Relaxed structures: I41/amd Sn(110) on P21/c SrBiO3(10-1)

4 cells of Sn(110) on 1 of SrBiO3(10-1), with [001] along [010]; the film is strained by +2.7% and −3.9% in the plane and +0.4% along its normal. The learned potential PET-MAD placed the film on the substrate, for up to three pairs of terminations. DFT then relaxed up to 6 Å on each side of the interface, with the rest of the substrate held and the rest of the film rigid, and the same atoms of each slab alone.

The interface (16 Bi, 48 O, 24 Sn and 16 Sr atoms), relaxed in r2SCAN+rVV10:
104
Lattice="6.1206 0 0 0 8.4787 0 0 0 50.4" pbc="T T F"
O 0.703 8.381 7.543
O 0.891 4.292 7.706
O 3.132 2.191 7.877
Sr 5.752 2.084 8.096
Bi 2.608 0.007 8.259
Sr 5.74 6.345 8.399
Bi 2.75 4.156 8.537
O 3.154 6.234 8.615
O 4.709 3.959 9.47
O 4.912 0.44 9.75
O 1.909 0.308 10.278
O 2.045 3.902 10.442
O 0.263 6.437 10.754
Sr 3.413 2.017 11.303
Bi 0.009 8.467 11.338
Bi 6.114 4.207 11.358
Sr 2.778 6.349 11.389
O 5.944 2.007 11.973
O 4.365 7.989 12.459
O 4.231 4.676 12.603
O 1.17 8.041 13.071
O 1.305 4.729 13.214
O 2.805 2.22 13.704
Sr 5.811 6.366 14.243
Bi 3.06 0 14.321
Bi 3.06 4.239 14.321
Sr 0.31 2.113 14.399
O 3.316 6.259 14.938
O 4.816 3.75 15.428
O 4.95 0.437 15.571
O 1.89 3.802 16.039
O 1.756 0.489 16.183
O 0.255 6.46 16.673
Sr 3.37 2.127 17.212
Bi 0 0 17.289
Bi 0 4.239 17.289
Sr 2.75 6.352 17.367
O 5.865 2.019 17.906
O 4.365 7.989 18.396
O 4.231 4.677 18.539
O 1.17 8.042 19.008
O 1.305 4.729 19.151
O 2.805 2.22 19.641
Sr 5.811 6.366 20.18
Bi 3.06 0 20.258
Sr 0.31 2.113 20.335
Bi 3.06 4.239 20.258
O 3.316 6.259 20.874
O 4.816 3.75 21.364
O 4.95 0.437 21.508
O 1.89 3.802 21.976
O 1.756 0.489 22.119
O 0.255 6.46 22.609
Sr 3.37 2.127 23.148
Bi 0 0 23.226
Bi 0 4.239 23.226
Sr 2.75 6.352 23.304
O 5.865 2.019 23.843
O 4.365 7.989 24.333
O 4.231 4.677 24.476
O 1.17 8.042 24.944
O 1.355 4.814 25.051
O 2.82 2.115 25.488
Bi 3.058 0.045 26.107
Sr 0.249 2.08 26.212
Bi 3.054 4.307 26.192
Sr 5.896 6.333 26.197
O 3.54 6.322 26.902
O 5.646 3.941 27.612
O 4.852 0.55 27.755
O 1.626 0.962 27.935
O 0.658 6.657 28.557
Sr 3.461 2.24 28.955
Sr 3.087 6.824 29.199
Bi 0.234 0.207 29.264
Bi 0.058 4.641 29.471
O 2.228 4.334 29.728
O 5.55 2.498 30.351
O 2.665 0.424 30.495
O 4.103 5.798 31.29
Sn 2.558 4.562 31.808
Sn 2.565 1.243 32.309
Sn 5.652 2.014 32.33
Sn 5.76 6.36 32.445
Sn 5.689 4.148 34.384
Sn 4.647 8.208 34.478
Sn 1.608 8.178 34.803
Sn 2.627 4.135 34.938
Sn 5.089 2.02 36.534
Sn 2.034 1.864 36.72
Sn 0.412 6.085 36.729
Sn 3.527 6.278 36.705
Sn 1.32 4.067 38.778
Sn 4.38 4.067 38.778
Sn 2.85 8.306 38.778
Sn 5.91 8.306 38.778
Sn 0.556 1.946 40.918
Sn 3.616 1.946 40.918
Sn 2.086 6.186 40.918
Sn 5.146 6.186 40.918
Sn 2.857 4.068 42.886
Sn 5.917 4.068 42.886
Sn 1.327 8.308 42.886
Sn 4.387 8.308 42.886

The slab of P21/c SrBiO3(10-1) alone (16 Bi, 48 O and 16 Sr atoms), relaxed in r2SCAN+rVV10:
80
Lattice="6.1206 0 0 0 8.4787 0 0 0 35.84" pbc="T T F"
O 0.703 8.381 6.699
O 0.891 4.292 6.861
O 3.132 2.191 7.032
Sr 5.752 2.084 7.252
Bi 2.608 0.007 7.415
Sr 5.74 6.345 7.554
Bi 2.75 4.156 7.692
O 3.154 6.234 7.771
O 4.709 3.959 8.625
O 4.912 0.44 8.906
O 1.909 0.308 9.433
O 2.045 3.902 9.597
O 0.263 6.437 9.91
Sr 3.413 2.017 10.458
Bi 6.114 4.207 10.514
Sr 2.778 6.349 10.544
Bi 0.009 8.467 10.493
O 5.944 2.007 11.129
O 4.365 7.989 11.615
O 4.231 4.676 11.758
O 1.17 8.041 12.226
O 1.305 4.729 12.37
O 2.805 2.22 12.86
Sr 5.811 6.366 13.399
Bi 3.06 0 13.476
Bi 3.06 4.239 13.476
Sr 0.31 2.113 13.554
O 3.316 6.259 14.093
O 4.816 3.75 14.583
O 4.95 0.437 14.726
O 1.89 3.802 15.195
O 1.756 0.489 15.338
O 0.255 6.46 15.828
Bi 0 0 16.445
Sr 3.37 2.127 16.367
Bi 0 4.239 16.445
Sr 2.75 6.352 16.522
O 5.865 2.019 17.061
O 4.365 7.989 17.551
O 4.231 4.677 17.695
O 1.17 8.042 18.163
O 1.305 4.729 18.306
O 2.805 2.22 18.796
Sr 5.811 6.366 19.335
Bi 3.06 0 19.413
Bi 3.06 4.239 19.413
Sr 0.31 2.113 19.491
O 3.316 6.259 20.03
O 4.816 3.75 20.52
O 4.95 0.437 20.663
O 1.89 3.802 21.131
O 1.756 0.489 21.275
O 0.255 6.46 21.765
Sr 3.37 2.127 22.304
Bi 0 0 22.381
Bi 0 4.239 22.381
Sr 2.75 6.352 22.459
O 5.865 2.019 22.998
O 4.365 7.989 23.488
O 4.231 4.677 23.631
O 1.17 8.042 24.1
O 1.352 4.745 24.187
O 2.885 2.231 24.717
Bi 3.077 0.02 25.317
Sr 5.868 6.352 25.321
Sr 0.366 2.215 25.392
Bi 3.079 4.249 25.355
O 3.341 6.277 25.956
O 5.11 0.349 26.238
O 4.982 3.923 26.429
O 1.842 3.795 26.93
O 1.644 0.251 27.267
O 0.082 6.479 28.012
Bi 5.815 0.081 28.133
Sr 2.674 6.381 28.292
Bi 5.669 4.228 28.445
Sr 2.688 2.15 28.597
O 0.086 2.031 28.807
O 3.977 8.423 28.981
O 3.755 4.329 29.15

The strained slab of I41/amd Sn(110) alone (24 Sn atoms), relaxed in r2SCAN+rVV10:
24
Lattice="6.1206 0 0 0 8.4787 0 0 0 24" pbc="T T F"
Sn 3.044 1.798 6.784
Sn 6.104 1.802 6.789
Sn 1.511 6.039 6.79
Sn 4.572 6.039 6.789
Sn 2.915 4.081 8.69
Sn 5.976 4.086 8.693
Sn 1.393 8.327 8.69
Sn 4.453 8.326 8.69
Sn 1.605 1.804 11.019
Sn 4.665 1.804 11.02
Sn 0.063 6.042 11.022
Sn 3.123 6.04 11.021
Sn 1.303 4.072 13.028
Sn 4.364 4.072 13.028
Sn 2.833 8.312 13.028
Sn 5.894 8.312 13.028
Sn 0.539 1.952 15.168
Sn 3.599 1.952 15.168
Sn 2.069 6.191 15.168
Sn 5.129 6.191 15.168
Sn 2.84 4.074 17.136
Sn 5.9 4.074 17.136
Sn 1.31 8.313 17.136
Sn 4.37 8.313 17.136

The interface (16 Bi, 48 O, 24 Sn and 16 Sr atoms), relaxed in r2SCAN+rVV10:
104
Lattice="6.1206 0 0 0 8.4787 0 0 0 50.4" pbc="T T F"
O 4.237 8.45 7.314
O 0.944 8.107 7.656
Sr 5.795 1.707 8.026
O 2.297 2.08 8.451
Bi 2.766 4.231 8.547
Sr 5.494 6.578 8.537
Bi 2.673 8.473 8.574
O 4.806 3.989 8.849
O 3.13 6.495 9.18
O 4.906 0.515 9.939
O 1.927 0.254 10.598
O 2.175 4.09 10.567
O 0.154 6.453 10.936
Sr 3.383 2.09 11.444
Bi 6.116 0.008 11.537
Bi 0.111 4.245 11.516
Sr 2.767 6.399 11.598
O 5.951 2.029 12.154
O 4.365 7.989 12.632
O 4.231 4.676 12.776
O 1.17 8.041 13.244
O 1.305 4.729 13.387
O 2.805 2.22 13.877
Sr 5.811 6.366 14.416
Bi 3.06 0 14.494
Bi 3.06 4.239 14.494
Sr 0.31 2.113 14.572
O 3.316 6.259 15.111
O 4.816 3.75 15.601
O 4.95 0.437 15.744
O 1.89 3.802 16.212
O 1.756 0.489 16.356
O 0.255 6.46 16.846
Sr 3.37 2.127 17.385
Bi 0 0 17.462
Bi 0 4.239 17.462
Sr 2.75 6.352 17.54
O 5.865 2.019 18.079
O 4.365 7.989 18.569
O 4.231 4.677 18.712
O 1.17 8.042 19.181
O 1.305 4.729 19.324
O 2.805 2.22 19.814
Bi 3.06 0 20.431
Bi 3.06 4.239 20.431
Sr 5.811 6.366 20.353
Sr 0.31 2.113 20.508
O 3.316 6.259 21.047
O 4.816 3.75 21.537
O 4.95 0.437 21.681
O 1.89 3.802 22.149
O 1.756 0.489 22.292
O 0.255 6.46 22.782
Sr 3.37 2.127 23.321
Bi 0 0 23.399
Bi 0 4.239 23.399
Sr 2.75 6.352 23.477
O 5.865 2.019 24.016
O 4.365 7.989 24.506
O 4.231 4.677 24.649
O 1.17 8.042 25.117
O 1.26 4.708 25.253
O 2.755 2.105 25.684
Bi 3.093 0.026 26.302
Sr 5.835 6.329 26.25
Sr 0.282 2.167 26.373
Bi 3.056 4.258 26.371
O 3.48 6.367 26.974
O 5.07 0.548 27.727
O 5.258 3.792 27.836
O 0.48 6.436 28.57
O 1.994 0.403 28.686
O 2.047 4.154 29.068
Sr 3.522 2.279 29.224
Sr 2.876 6.46 29.196
Bi 0.087 8.437 29.404
Bi 0.084 4.486 29.566
O 5.924 2.135 30.255
O 3.712 3.051 31.648
Sn 5.525 2.283 32.212
O 0.715 3.823 32.464
Sn 1.067 6.92 32.648
Sn 4.083 7.473 32.632
Sn 2.487 3.24 33.244
Sn 2.043 0.607 34.514
Sn 3.653 5.424 34.746
Sn 5.117 0.945 34.868
Sn 0.498 5.355 35.086
Sn 4.22 3.087 36.912
Sn 2.716 7.343 36.94
Sn 1.196 3.137 36.966
Sn 5.763 7.367 37.104
Sn 0.474 0.976 39.025
Sn 3.534 0.976 39.025
Sn 2.004 5.215 39.025
Sn 5.064 5.215 39.025
Sn 2.77 3.096 41.165
Sn 5.83 3.096 41.165
Sn 1.24 7.336 41.165
Sn 4.3 7.336 41.165
Sn 2.011 0.974 43.133
Sn 5.071 0.974 43.133
Sn 0.481 5.213 43.133
Sn 3.541 5.213 43.133

The slab of P21/c SrBiO3(10-1) alone (16 Bi, 48 O and 16 Sr atoms), relaxed in r2SCAN+rVV10:
80
Lattice="6.1206 0 0 0 8.4787 0 0 0 38.4" pbc="T T F"
O 4.237 8.45 7.578
O 0.944 8.107 7.921
Sr 5.795 1.707 8.291
O 2.297 2.08 8.715
Bi 2.766 4.231 8.811
Sr 5.494 6.578 8.802
Bi 2.673 8.473 8.839
O 4.806 3.989 9.114
O 3.13 6.495 9.444
O 4.906 0.515 10.204
O 2.175 4.09 10.832
O 1.927 0.254 10.862
O 0.154 6.453 11.2
Sr 3.383 2.09 11.708
Bi 6.116 0.008 11.801
Bi 0.111 4.245 11.78
Sr 2.767 6.399 11.863
O 5.951 2.029 12.419
O 4.365 7.989 12.897
O 4.231 4.676 13.04
O 1.17 8.041 13.508
O 1.305 4.729 13.652
O 2.805 2.22 14.142
Sr 5.811 6.366 14.681
Bi 3.06 0 14.758
Sr 0.31 2.113 14.836
Bi 3.06 4.239 14.758
O 3.316 6.259 15.375
O 4.816 3.75 15.865
O 4.95 0.437 16.009
O 1.89 3.802 16.477
O 1.756 0.489 16.62
O 0.255 6.46 17.11
Sr 3.37 2.127 17.649
Bi 0 0 17.727
Bi 0 4.239 17.727
Sr 2.75 6.352 17.804
O 5.865 2.019 18.343
O 4.365 7.989 18.834
O 4.231 4.677 18.977
O 1.17 8.042 19.445
O 1.305 4.729 19.588
O 2.805 2.22 20.078
Sr 5.811 6.366 20.617
Bi 3.06 0 20.695
Bi 3.06 4.239 20.695
Sr 0.31 2.113 20.773
O 3.316 6.259 21.312
O 4.816 3.75 21.802
O 4.95 0.437 21.945
O 1.89 3.802 22.413
O 1.756 0.489 22.557
O 0.255 6.46 23.047
Sr 3.37 2.127 23.586
Bi 0 0 23.663
Bi 0 4.239 23.663
Sr 2.75 6.352 23.741
O 5.865 2.019 24.28
O 4.365 7.989 24.77
O 4.231 4.677 24.913
O 1.375 4.686 25.41
O 1.17 8.042 25.382
O 2.919 2.18 26.005
Sr 5.856 6.28 26.527
Bi 3.069 4.208 26.598
Bi 3.187 8.445 26.624
Sr 0.331 2.099 26.708
O 3.219 6.244 27.206
O 5.011 3.971 27.525
O 5.247 0.096 27.578
O 1.821 3.718 28.188
O 0.089 6.199 28.957
O 1.763 0.217 29.3
Bi 5.77 4.207 29.545
O 5.405 2.12 29.632
Sr 2.455 6.112 29.599
Bi 5.845 8.439 29.585
Sr 2.748 2.498 30.091
O 4.035 4.559 30.459
O 1.195 4.238 30.825
